Relaxed structures from a DFT study of Mg on Si's site at the Frank partial of interstitial type in Si (Fd-3m)

They can include metastable forms and reference structures, such as a clean host or a free molecule. Learned potentials proposed many of the starting structures, and made any amorphous part.

The defect in the dipole's cell (MgSi623), relaxed in r2SCAN:
624
Lattice="20.0514 -20.3168 -0.0005 20.2121 20.3168 -0.0013 0 0 15.3992" pbc="T T T"
Si 23.086 -12.942 -0.001
Si 25.368 -12.377 0.023
Si 18.653 -9.758 0.027
Si 14.119 -9.173 0.013
Si 20.9 -9.008 0.043
Si 14.135 -6.779 0.048
Si 25.569 6.778 0.034
Si 18.798 9.026 0.03
Si 25.584 9.172 -0.001
Si 21.049 9.769 0.013
Si 14.323 10.073 0.047
Si 14.337 12.419 0.001
Si 25.388 -10.029 0.057
Si 27.676 -9.485 0.095
Si 27.685 -7.091 0.106
Si 20.924 -6.658 0.078
Si 29.959 -6.486 0.112
Si 23.202 -5.967 0.094
Si 16.367 -5.904 0.071
Si 29.994 -4.061 0.139
Si 23.244 -3.592 0.129
Si 16.38 -3.522 0.118
Si 25.531 -2.881 0.149
Si 11.799 -2.816 0.124
Si 18.656 -2.74 0.125
Si 21.036 2.75 0.119
Si 27.91 2.822 0.106
Si 23.318 3.525 0.105
Si 16.449 3.609 0.134
Si 23.332 5.907 0.059
Si 16.493 5.986 0.092
Si 9.779 6.571 0.129
Si 18.773 6.674 0.071
Si 12.042 7.156 0.113
Si 12.039 9.541 0.092
Si 18.706 -0.367 0.187
Si 20.98 0.377 0.183
Si 14.163 2.898 0.165
Si 9.759 4.172 0.177
Si 25.537 -0.463 0.252
Si 14.172 0.475 0.279
Si 11.913 -0.295 0.427
Si 27.798 0.321 0.407
Si 8.305 -1.342 1.482
Si 31.421 1.381 1.488
Si 6.018 -1.137 1.605
Si 33.752 -1.054 1.559
Si 35.846 -1.921 1.729
Si 5.955 1.125 1.665
Si 33.713 1.202 1.722
Si 22.092 18.348 1.734
Si 19.945 19.159 1.747
Si 19.769 -19.147 1.786
Si 6.39 -4.772 1.843
Si 33.332 -4.662 1.836
Si 8.508 -3.64 1.846
Si 3.845 1.958 1.752
Si 37.844 1.987 1.776
Si 31.194 3.67 1.843
Si 19.938 15.216 1.847
Si 22.134 16.007 1.833
Si 24.122 -16.059 1.88
Si 17.564 -15.991 1.862
Si 19.759 -15.201 1.872
Si 13.083 -13.202 1.895
Si 26.447 -13.244 1.947
Si 19.76 -12.87 1.912
Si 15.267 -12.232 1.907
Si 21.994 -12.14 1.928
Si 15.275 -9.876 1.938
Si 10.813 -9.585 1.901
Si 10.859 -7.205 1.894
Si 35.633 -4.221 1.859
Si 6.366 4.746 1.903
Si 33.312 4.796 1.88
Si 28.844 7.207 1.887
Si 22.197 9.028 1.94
Si 28.89 9.586 1.892
Si 17.682 9.834 1.947
Si 24.427 9.883 1.922
Si 17.702 12.174 1.899
Si 24.435 12.241 1.885
Si 19.941 12.886 1.889
Si 26.618 13.219 1.869
Si 13.253 13.313 1.907
Si 28.747 -10.422 2.022
Si 22.015 -9.805 1.964
Si 24.291 -9.174 1.984
Si 17.503 -9.02 1.955
Si 31.009 -7.461 2.021
Si 24.314 -6.81 2.014
Si 17.519 -6.658 1.992
Si 26.595 -6.184 2.035
Si 12.978 -6.039 1.977
Si 19.781 -5.882 2.007
Si 12.967 -3.6 2.039
Si 19.812 -3.518 2.045
Si 24.473 2.748 2.038
Si 19.882 3.531 2.04
Si 26.736 3.604 2.022
Si 19.916 5.895 1.999
Si 26.724 6.042 1.966
Si 13.107 6.217 2.041
Si 22.181 6.666 1.98
Si 15.387 6.836 2.013
Si 8.698 7.512 2.038
Si 15.409 9.201 1.973
Si 10.961 10.47 2.018
Si 26.633 -3.779 2.063
Si 28.912 -3.118 2.109
Si 22.1 -2.786 2.057
Si 15.226 -2.739 2.05
Si 22.129 -0.41 2.11
Si 17.566 0.423 2.119
Si 17.593 2.801 2.062
Si 10.792 3.162 2.137
Si 13.07 3.807 2.08
Si 15.301 -0.341 2.175
Si 24.4 0.352 2.153
Si 28.813 -0.689 2.411
Si 10.876 0.722 2.427
Si 8.827 -0.065 3.342
Si 30.862 0.094 3.327
Si 32.536 -1.571 3.47
Si 5.038 -1.928 3.55
Si 7.15 1.598 3.588
Si 20.775 -18.343 3.713
Si 2.882 -1.159 3.652
Si 36.849 -1.134 3.66
Si 2.857 1.154 3.684
Si 36.811 1.177 3.677
Si 34.657 1.947 3.679
Si 18.933 18.355 3.674
Si 20.834 -16.001 3.792
Si 23.05 -15.261 3.808
Si 16.469 -15.228 3.794
Si 16.434 -12.908 3.828
Si 23.082 -12.947 3.85
Si 18.646 -12.1 3.84
Si 11.956 -10.238 3.834
Si 9.714 -6.556 3.814
Si 5.185 -4.218 3.757
Si 9.732 -4.162 3.795
Si 32.249 -3.85 3.781
Si 7.445 3.884 3.825
Si 29.961 4.169 3.788
Si 34.511 4.238 3.796
Si 29.987 6.557 3.809
Si 32.122 7.717 3.822
Si 27.745 10.242 3.82
Si 21.052 12.11 3.818
Si 14.333 12.426 3.837
Si 27.788 12.606 3.799
Si 23.265 12.917 3.804
Si 16.616 12.968 3.827
Si 23.229 15.239 3.763
Si 16.647 15.281 3.784
Si 18.864 16.014 3.769
Si 25.36 -12.387 3.873
Si 25.376 -10.044 3.906
Si 18.651 -9.76 3.877
Si 27.66 -9.509 3.945
Si 14.117 -9.171 3.867
Si 20.899 -9.01 3.892
Si 14.134 -6.779 3.901
Si 20.923 -6.659 3.928
Si 23.202 -5.968 3.943
Si 16.367 -5.903 3.921
Si 23.33 5.909 3.91
Si 16.493 5.987 3.942
Si 18.772 6.676 3.919
Si 25.566 6.783 3.888
Si 18.796 9.029 3.876
Si 25.583 9.175 3.852
Si 12.038 9.539 3.939
Si 21.047 9.77 3.86
Si 14.32 10.077 3.889
Si 27.657 -7.127 3.956
Si 29.92 -6.538 3.963
Si 29.938 -4.14 3.998
Si 23.244 -3.592 3.978
Si 16.38 -3.521 3.968
Si 25.531 -2.881 3.999
Si 11.8 -2.819 3.975
Si 18.657 -2.739 3.974
Si 18.708 -0.366 4.034
Si 20.984 0.378 4.028
Si 21.034 2.752 3.969
Si 27.89 2.829 3.967
Si 14.163 2.898 4.014
Si 23.314 3.529 3.956
Si 16.449 3.609 3.984
Si 9.758 4.171 4.027
Si 9.777 6.57 3.978
Si 12.041 7.154 3.962
Si 25.514 -0.46 4.113
Si 14.172 0.474 4.127
Si 11.913 -0.296 4.276
Si 27.77 0.314 4.261
Si 8.307 -1.34 5.327
Si 31.383 1.352 5.33
Si 33.731 -1.124 5.418
Si 6.02 -1.137 5.45
Si 5.953 1.125 5.523
Si 33.663 1.133 5.546
Si 19.747 -19.151 5.627
Si 35.841 -1.945 5.575
Si 3.841 1.955 5.614
Si 37.813 1.977 5.613
Si 22.089 18.348 5.586
Si 19.94 19.156 5.6
Si 24.115 -16.062 5.732
Si 17.561 -15.999 5.713
Si 19.755 -15.207 5.723
Si 13.08 -13.217 5.746
Si 6.388 -4.77 5.691
Si 33.327 -4.727 5.712
Si 35.624 -4.244 5.704
Si 8.506 -3.638 5.692
Si 31.184 3.648 5.69
Si 33.303 4.776 5.726
Si 28.841 7.207 5.745
Si 28.888 9.584 5.747
Si 24.432 12.242 5.734
Si 19.941 12.883 5.739
Si 26.615 13.22 5.716
Si 19.941 15.214 5.696
Si 22.135 16.006 5.683
Si 26.441 -13.25 5.798
Si 19.754 -12.876 5.762
Si 15.263 -12.241 5.758
Si 21.988 -12.147 5.778
Si 15.273 -9.883 5.789
Si 22.009 -9.811 5.815
Si 10.818 -9.598 5.767
Si 24.284 -9.183 5.834
Si 17.5 -9.025 5.806
Si 10.861 -7.214 5.754
Si 17.517 -6.662 5.842
Si 12.979 -6.043 5.831
Si 6.36 4.741 5.754
Si 19.913 5.898 5.849
Si 26.718 6.044 5.821
Si 22.179 6.666 5.831
Si 22.195 9.028 5.789
Si 15.406 9.206 5.82
Si 17.684 9.825 5.8
Si 24.424 9.885 5.772
Si 17.705 12.159 5.756
Si 13.25 13.266 5.769
Si 28.739 -10.435 5.873
Si 30.999 -7.485 5.871
Si 24.304 -6.819 5.865
Si 26.583 -6.2 5.885
Si 19.778 -5.885 5.856
Si 26.617 -3.793 5.915
Si 12.967 -3.603 5.89
Si 19.809 -3.521 5.894
Si 22.096 -2.789 5.907
Si 15.226 -2.74 5.901
Si 24.462 2.748 5.891
Si 17.592 2.801 5.911
Si 19.88 3.533 5.89
Si 26.723 3.607 5.883
Si 13.07 3.807 5.929
Si 13.107 6.216 5.89
Si 15.386 6.839 5.861
Si 8.693 7.502 5.888
Si 10.953 10.453 5.869
Si 28.893 -3.146 5.96
Si 22.114 -0.412 5.962
Si 15.3 -0.342 6.024
Si 17.565 0.423 5.966
Si 24.377 0.352 6.007
Si 10.792 3.161 5.986
Si 28.794 -0.709 6.256
Si 10.878 0.721 6.276
Si 8.831 -0.07 7.19
Si 30.838 0.072 7.177
Si 32.5 -1.614 7.309
Si 5.047 -1.928 7.397
Si 7.16 1.596 7.436
Si 2.894 -1.159 7.495
Si 36.833 -1.156 7.51
Si 2.828 1.154 7.537
Si 36.798 1.153 7.521
Si 34.643 1.914 7.492
Si 18.925 18.349 7.527
Si 20.733 -18.35 7.569
Si 20.822 -16.008 7.647
Si 16.459 -15.245 7.645
Si 5.186 -4.218 7.607
Si 9.729 -4.154 7.641
Si 32.231 -3.887 7.635
Si 29.955 4.157 7.634
Si 34.504 4.206 7.644
Si 27.784 12.612 7.647
Si 23.23 15.239 7.614
Si 16.646 15.274 7.63
Si 18.863 16.007 7.617
Si 23.041 -15.268 7.661
Si 23.073 -12.955 7.701
Si 16.427 -12.923 7.679
Si 25.353 -12.395 7.724
Si 18.639 -12.111 7.691
Si 11.966 -10.271 7.698
Si 18.645 -9.77 7.727
Si 14.117 -9.186 7.722
Si 20.893 -9.017 7.743
Si 9.708 -6.545 7.66
Si 7.446 3.883 7.674
Si 29.987 6.545 7.661
Si 25.564 6.783 7.744
Si 32.139 7.668 7.695
Si 18.796 9.028 7.732
Si 25.579 9.176 7.702
Si 21.048 9.768 7.711
Si 14.32 10.068 7.746
Si 27.738 10.248 7.668
Si 21.054 12.107 7.667
Si 14.333 12.412 7.702
Si 23.266 12.917 7.655
Si 16.614 12.962 7.679
Si 25.368 -10.053 7.757
Si 27.652 -9.522 7.795
Si 27.646 -7.142 7.805
Si 14.134 -6.788 7.753
Si 20.916 -6.666 7.778
Si 29.909 -6.56 7.811
Si 23.194 -5.976 7.794
Si 16.366 -5.909 7.773
Si 29.92 -4.168 7.847
Si 23.233 -3.6 7.829
Si 16.378 -3.526 7.819
Si 25.518 -2.891 7.849
Si 11.799 -2.815 7.823
Si 18.655 -2.743 7.824
Si 21.03 2.751 7.82
Si 27.88 2.823 7.822
Si 23.31 3.528 7.811
Si 16.449 3.61 7.833
Si 23.328 5.909 7.762
Si 16.492 5.989 7.791
Si 9.777 6.567 7.829
Si 18.772 6.676 7.772
Si 12.041 7.151 7.812
Si 12.037 9.533 7.791
Si 18.699 -0.368 7.884
Si 20.97 0.377 7.878
Si 14.164 2.899 7.864
Si 9.758 4.17 7.877
Si 25.494 -0.47 7.957
Si 14.174 0.475 7.977
Si 11.914 -0.294 8.126
Si 27.745 0.301 8.101
Si 8.307 -1.341 9.179
Si 33.686 -1.166 9.237
Si 31.348 1.332 9.185
Si 6.019 -1.137 9.302
Si 35.821 -1.944 9.434
Si 5.957 1.124 9.364
Si 33.631 1.087 9.365
Si 22.106 18.349 9.426
Si 19.961 19.155 9.435
Si 19.705 -19.152 9.493
Si 6.389 -4.77 9.542
Si 35.626 -4.246 9.549
Si 8.507 -3.638 9.544
Si 3.847 1.954 9.451
Si 37.751 1.964 9.478
Si 31.177 3.631 9.532
Si 19.944 15.206 9.543
Si 22.135 16.007 9.532
Si 24.119 -16.062 9.58
Si 17.539 -16.015 9.571
Si 19.739 -15.218 9.578
Si 26.442 -13.25 9.647
Si 19.743 -12.888 9.614
Si 15.261 -12.268 9.614
Si 21.979 -12.155 9.629
Si 15.272 -9.902 9.644
Si 10.811 -9.582 9.604
Si 10.858 -7.202 9.594
Si 33.327 -4.716 9.574
Si 6.363 4.741 9.603
Si 33.329 4.668 9.622
Si 33.315 7.026 9.625
Si 28.835 7.215 9.587
Si 22.195 9.029 9.641
Si 28.885 9.591 9.591
Si 24.424 9.885 9.624
Si 17.703 12.169 9.613
Si 24.433 12.242 9.585
Si 19.944 12.878 9.588
Si 26.615 13.22 9.568
Si 13.248 13.274 9.627
Si 28.739 -10.434 9.724
Si 22.002 -9.82 9.665
Si 24.278 -9.19 9.684
Si 17.496 -9.037 9.657
Si 30.998 -7.486 9.722
Si 24.297 -6.828 9.715
Si 17.514 -6.671 9.694
Si 26.576 -6.21 9.733
Si 12.978 -6.037 9.677
Si 19.774 -5.892 9.707
Si 12.967 -3.599 9.738
Si 19.804 -3.526 9.745
Si 24.465 2.741 9.74
Si 19.88 3.531 9.742
Si 19.914 5.896 9.7
Si 26.722 6.037 9.671
Si 13.107 6.216 9.742
Si 22.178 6.667 9.683
Si 15.387 6.836 9.714
Si 8.694 7.503 9.739
Si 15.408 9.201 9.675
Si 17.682 9.831 9.655
Si 10.954 10.452 9.72
Si 26.605 -3.808 9.763
Si 28.881 -3.162 9.8
Si 22.089 -2.794 9.758
Si 15.226 -2.738 9.75
Si 22.101 -0.416 9.809
Si 24.359 0.345 9.849
Si 17.566 0.423 9.819
Si 17.592 2.802 9.761
Si 10.792 3.162 9.837
Si 26.731 3.596 9.753
Si 13.07 3.807 9.78
Si 15.301 -0.34 9.875
Si 28.761 -0.737 10.079
Si 10.878 0.722 10.126
Si 8.829 -0.068 11.041
Si 30.777 0.06 11.037
Si 5.043 -1.928 11.249
Si 32.494 -1.563 11.176
Si 2.888 -1.16 11.349
Si 36.917 -1.174 11.327
Si 7.156 1.597 11.285
Si 20.759 -18.346 11.398
Si 36.76 1.124 11.409
Si 2.847 1.153 11.374
Si 18.988 18.326 11.363
Si 20.831 -16.005 11.492
Si 16.397 -15.349 11.514
Si 23.048 -15.264 11.508
Si 16.391 -12.995 11.535
Si 23.079 -12.95 11.549
Si 18.611 -12.151 11.543
Si 11.964 -10.236 11.527
Si 9.71 -6.547 11.509
Si 5.186 -4.218 11.457
Si 9.73 -4.156 11.492
Si 32.257 -3.847 11.504
Si 34.489 1.527 11.476
Si 7.447 3.884 11.525
Si 29.951 4.206 11.457
Si 29.998 6.581 11.498
Si 32.133 7.72 11.514
Si 27.741 10.245 11.519
Si 21.053 12.109 11.519
Si 27.786 12.609 11.497
Si 23.266 12.918 11.505
Si 16.613 12.984 11.537
Si 23.23 15.239 11.463
Si 16.642 15.304 11.49
Si 18.874 15.995 11.466
Si 25.359 -12.389 11.573
Si 25.374 -10.045 11.607
Si 18.629 -9.798 11.578
Si 27.659 -9.51 11.645
Si 14.12 -9.168 11.565
Si 20.88 -9.035 11.594
Si 14.135 -6.777 11.599
Si 20.907 -6.681 11.629
Si 23.185 -5.989 11.644
Si 16.368 -5.902 11.621
Si 34.454 3.951 11.579
Si 23.33 5.907 11.611
Si 16.493 5.986 11.642
Si 18.772 6.674 11.622
Si 25.566 6.78 11.59
Si 18.797 9.027 11.582
Si 25.582 9.174 11.552
Si 12.039 9.539 11.644
Si 21.048 9.769 11.562
Si 14.322 10.072 11.597
Si 14.336 12.418 11.553
Si 27.656 -7.127 11.656
Si 29.921 -6.541 11.659
Si 29.94 -4.141 11.691
Si 23.223 -3.616 11.68
Si 16.38 -3.521 11.668
Si 25.503 -2.911 11.697
Si 11.8 -2.815 11.673
Si 18.656 -2.74 11.675
Si 18.704 -0.366 11.737
Si 20.978 0.377 11.734
Si 21.033 2.75 11.671
Si 27.921 2.782 11.687
Si 14.164 2.899 11.714
Si 23.313 3.526 11.658
Si 16.449 3.609 11.684
Si 9.759 4.171 11.727
Si 9.778 6.57 11.679
Si 12.042 7.154 11.664
Si 25.459 -0.503 11.791
Si 14.173 0.475 11.828
Si 27.692 0.292 11.915
Si 11.914 -0.294 11.977
Si 33.849 -0.784 12.869
Si 8.306 -1.34 13.028
Si 30.347 1.427 12.972
Si 35.847 -1.847 13.246
Si 6.018 -1.136 13.153
Si 5.956 1.125 13.215
Si 19.748 -19.151 13.316
Si 3.846 1.957 13.3
Si 37.809 1.965 13.314
Si 22.101 18.347 13.286
Si 19.956 19.156 13.296
Si 24.121 -16.06 13.429
Si 17.565 -16.013 13.422
Si 19.757 -15.211 13.423
Si 13.097 -13.201 13.432
Si 10.812 -9.583 13.45
Si 10.859 -7.203 13.444
Si 6.389 -4.771 13.392
Si 33.336 -4.704 13.418
Si 35.606 -4.167 13.39
Si 8.506 -3.638 13.393
Si 31.17 3.682 13.361
Si 33.317 4.787 13.444
Si 28.843 7.209 13.436
Si 28.89 9.587 13.443
Si 24.433 12.242 13.435
Si 19.944 12.881 13.442
Si 26.616 13.22 13.418
Si 19.944 15.209 13.401
Si 22.137 16.005 13.384
Si 26.446 -13.245 13.497
Si 19.753 -12.881 13.462
Si 15.271 -12.234 13.456
Si 21.988 -12.147 13.477
Si 15.279 -9.877 13.484
Si 22.011 -9.812 13.515
Si 24.287 -9.178 13.534
Si 17.503 -9.023 13.504
Si 17.518 -6.661 13.541
Si 12.978 -6.037 13.526
Si 6.365 4.745 13.453
Si 19.915 5.896 13.55
Si 26.728 6.031 13.512
Si 22.179 6.666 13.531
Si 22.196 9.028 13.49
Si 15.409 9.202 13.524
Si 17.684 9.829 13.503
Si 24.425 9.885 13.472
Si 17.705 12.166 13.459
Si 13.257 13.283 13.477
Si 28.745 -10.424 13.574
Si 31.007 -7.465 13.573
Si 24.31 -6.816 13.566
Si 26.592 -6.188 13.584
Si 19.778 -5.886 13.557
Si 26.623 -3.783 13.612
Si 12.967 -3.598 13.588
Si 19.808 -3.521 13.595
Si 28.906 -3.125 13.643
Si 22.093 -2.791 13.609
Si 15.226 -2.738 13.6
Mg 32.874 1.624 13.615
Si 24.473 2.739 13.585
Si 17.593 2.801 13.612
Si 19.881 3.531 13.592
Si 26.736 3.59 13.576
Si 13.07 3.807 13.63
Si 13.107 6.216 13.592
Si 15.387 6.836 13.564
Si 8.698 7.51 13.589
Si 10.959 10.467 13.571
Si 22.118 -0.414 13.666
Si 15.301 -0.341 13.725
Si 24.383 0.342 13.707
Si 17.566 0.423 13.67
Si 10.792 3.161 13.687
Si 28.824 -0.676 13.924
Si 10.877 0.721 13.977
Si 32.697 -1.368 14.888
Si 8.829 -0.07 14.892
Si 30.89 0.129 14.87
Si 5.043 -1.928 15.1
Si 7.156 1.597 15.135
Si 2.89 -1.158 15.203
Si 36.856 -1.127 15.208
Si 2.846 1.155 15.225
Si 34.717 1.939 15.244
Si 18.935 18.354 15.219
Si 20.758 -18.344 15.25
Si 20.836 -16.002 15.343
Si 16.466 -15.222 15.344
Si 5.187 -4.218 15.308
Si 9.729 -4.156 15.342
Si 32.315 -3.698 15.28
Si 36.85 1.177 15.251
Si 29.968 4.174 15.334
Si 27.787 12.609 15.347
Si 23.231 15.239 15.315
Si 16.634 15.318 15.318
Si 18.864 16.015 15.315
Si 23.053 -15.258 15.358
Si 16.438 -12.904 15.378
Si 18.649 -12.097 15.39
Si 11.961 -10.243 15.375
Si 9.71 -6.547 15.358
Si 7.447 3.884 15.374
Si 34.52 4.223 15.367
Si 29.996 6.558 15.351
Si 32.13 7.71 15.361
Si 27.743 10.244 15.368
Si 21.054 12.109 15.371
Si 23.267 12.917 15.356
Si 16.61 12.994 15.368
